Relaxed crystal structures

CuRu2V3O12 (P-1), relaxed in r2SCAN+U:
{"group": "P-1", "cell": {"a": 6.671, "b": 8.124, "c": 9.848, "alpha": 107.84, "beta": 103.46, "gamma": 102.32}, "sites": [["Cu", "2i", 0.2347, 0.2255, 0.218], ["Ru", "2i", 0.113, 0.5462, 0.3998], ["Ru", "2i", 0.4588, 0.3043, 0.9922], ["V", "2i", 0.0845, 0.7592, 0.1243], ["V", "2i", 0.2769, 0.8415, 0.7428], ["V", "2i", 0.3898, 0.38, 0.6566], ["O", "2i", 0.0263, 0.7174, 0.7465], ["O", "2i", 0.064, 0.6491, 0.248], ["O", "2i", 0.1723, 0.2988, 0.012], ["O", "2i", 0.1693, 0.4406, 0.5597], ["O", "2i", 0.1664, -0.0169, 0.2115], ["O", "2i", 0.2634, 0.6995, 0.0313], ["O", "2i", 0.2673, 0.7864, 0.5601], ["O", "2i", 0.3208, 0.0635, 0.8308], ["O", "2i", 0.3601, 0.172, 0.5794], ["O", "2i", 0.37, 0.4928, 0.3513], ["O", "2i", 0.4162, 0.4368, 0.853], ["O", "2i", 0.5029, 0.2189, 0.1672]]}

CuFe2Nb3O12 (P-1), relaxed in r2SCAN+U:
{"group": "P-1", "cell": {"a": 7.573, "b": 7.958, "c": 8.838, "alpha": 104.43, "beta": 102.42, "gamma": 103.65}, "sites": [["Cu", "2i", 0.2448, 0.2174, 0.2584], ["Fe", "2i", 0.1051, 0.5592, 0.3702], ["Fe", "2i", 0.4493, 0.294, 1.0048], ["Nb", "2i", 0.062, 0.7295, 0.0177], ["Nb", "2i", 0.264, 0.817, 0.7361], ["Nb", "2i", 0.3843, 0.4233, 0.6261], ["O", "2i", 0.0021, 0.7358, 0.762], ["O", "2i", 0.0575, 0.5824, 0.1561], ["O", "2i", 0.2063, 0.2789, 0.0524], ["O", "2i", 0.1534, 0.4965, 0.6038], ["O", "2i", 0.1525, -0.0411, 0.1518], ["O", "2i", 0.2904, 0.7231, -0.0522], ["O", "2i", 0.2041, 0.7981, 0.5183], ["O", "2i", 0.3503, 0.0568, 0.844], ["O", "2i", 0.301, 0.199, 0.4833], ["O", "2i", 0.3487, 0.4932, 0.3902], ["O", "2i", 0.4396, 0.4216, 0.8421], ["O", "2i", 0.5059, 0.264, 0.244]]}

AgRu2V3O12 (P-1), relaxed in r2SCAN+U:
{"group": "P-1", "cell": {"a": 6.637, "b": 8.569, "c": 10.026, "alpha": 106.76, "beta": 104.25, "gamma": 109.16}, "sites": [["Ag", "2i", 0.1733, 0.1515, 0.2944], ["Ru", "2i", 0.1312, 0.549, 0.4017], ["Ru", "2i", 0.4455, 0.3028, 0.9885], ["V", "2i", 0.1203, 0.7437, 0.1283], ["V", "2i", 0.3337, 0.8602, 0.7505], ["V", "2i", 0.3609, 0.3829, 0.6569], ["O", "2i", 0.0587, 0.7119, 0.7304], ["O", "2i", 0.0812, 0.6399, 0.2475], ["O", "2i", 0.1427, 0.2648, -0.0215], ["O", "2i", 0.1595, 0.4572, 0.5686], ["O", "2i", 0.3112, -0.0415, 0.2313], ["O", "2i", 0.2512, 0.6559, 0.0168], ["O", "2i", 0.2999, 0.7807, 0.557], ["O", "2i", 0.3254, 0.0622, 0.8288], ["O", "2i", 0.2649, 0.1709, 0.5625], ["O", "2i", 0.3867, 0.5104, 0.3603], ["O", "2i", 0.4184, 0.4383, 0.8549], ["O", "2i", 0.4989, 0.2065, 0.1412]]}

NaRu2V3O12 (P-1), relaxed in r2SCAN+U:
{"group": "P-1", "cell": {"a": 6.653, "b": 8.517, "c": 10.075, "alpha": 107.09, "beta": 104.4, "gamma": 108.33}, "sites": [["Na", "2i", 0.1808, 0.1807, 0.2041], ["Ru", "2i", 0.1315, 0.5509, 0.4029], ["Ru", "2i", 0.4513, 0.3032, 0.9865], ["V", "2i", 0.1148, 0.7462, 0.1307], ["V", "2i", 0.3232, 0.8537, 0.7493], ["V", "2i", 0.3634, 0.3818, 0.6571], ["O", "2i", 0.0616, 0.7084, 0.7336], ["O", "2i", 0.0788, 0.6409, 0.249], ["O", "2i", 0.1468, 0.2625, -0.0174], ["O", "2i", 0.1556, 0.4511, 0.5644], ["O", "2i", 0.2872, -0.0413, 0.2296], ["O", "2i", 0.2534, 0.6596, 0.0205], ["O", "2i", 0.3027, 0.7809, 0.56], ["O", "2i", 0.324, 0.06, 0.8248], ["O", "2i", 0.2809, 0.1717, 0.5723], ["O", "2i", 0.3834, 0.5072, 0.3572], ["O", "2i", 0.4176, 0.4399, 0.8555], ["O", "2i", 0.4953, 0.2013, 0.1374]]}

AgFe2V3O12 (P-1), relaxed in r2SCAN+U:
{"group": "P-1", "cell": {"a": 6.682, "b": 8.304, "c": 9.863, "alpha": 106.87, "beta": 103.65, "gamma": 102.32}, "sites": [["Ag", "2i", 0.2553, 0.228, 0.2471], ["Fe", "2i", 0.1206, 0.5662, 0.3962], ["Fe", "2i", 0.4582, 0.2972, 0.9838], ["V", "2i", 0.0833, 0.7599, 0.1167], ["V", "2i", 0.2703, 0.8438, 0.7314], ["V", "2i", 0.3785, 0.401, 0.6669], ["O", "2i", 0.0134, 0.7216, 0.7217], ["O", "2i", 0.0678, 0.6465, 0.2357], ["O", "2i", 0.1691, 0.2868, 0.0053], ["O", "2i", 0.1675, 0.4737, 0.5806], ["O", "2i", 0.1704, -0.0214, 0.2217], ["O", "2i", 0.2594, 0.7137, 0.0218], ["O", "2i", 0.2706, 0.7996, 0.5546], ["O", "2i", 0.3197, 0.0576, 0.8223], ["O", "2i", 0.33, 0.1977, 0.5783], ["O", "2i", 0.3712, 0.493, 0.3513], ["O", "2i", 0.4221, 0.4431, 0.8576], ["O", "2i", 0.5136, 0.2224, 0.1744]]}

GaRh2V3O12 (P-1), relaxed in r2SCAN+U:
{"group": "P-1", "cell": {"a": 6.708, "b": 7.969, "c": 9.895, "alpha": 107.37, "beta": 105.03, "gamma": 101.07}, "sites": [["Ga", "2i", 0.2227, 0.2319, 0.199], ["Rh", "2i", 0.1181, 0.5474, 0.3987], ["Rh", "2i", 0.4573, 0.3029, 0.9903], ["V", "2i", 0.0918, 0.7691, 0.1259], ["V", "2i", 0.2717, 0.8393, 0.74], ["V", "2i", 0.3904, 0.3885, 0.6595], ["O", "2i", 0.0282, 0.7147, 0.7513], ["O", "2i", 0.0664, 0.6651, 0.247], ["O", "2i", 0.1678, 0.2906, 0.0231], ["O", "2i", 0.1576, 0.4394, 0.5607], ["O", "2i", 0.1693, 0.0047, 0.211], ["O", "2i", 0.263, 0.7056, 0.039], ["O", "2i", 0.2673, 0.7941, 0.5621], ["O", "2i", 0.313, 0.0624, 0.8273], ["O", "2i", 0.3733, 0.1805, 0.5839], ["O", "2i", 0.3701, 0.476, 0.3495], ["O", "2i", 0.4112, 0.438, 0.8508], ["O", "2i", 0.5016, 0.2194, 0.1661]]}
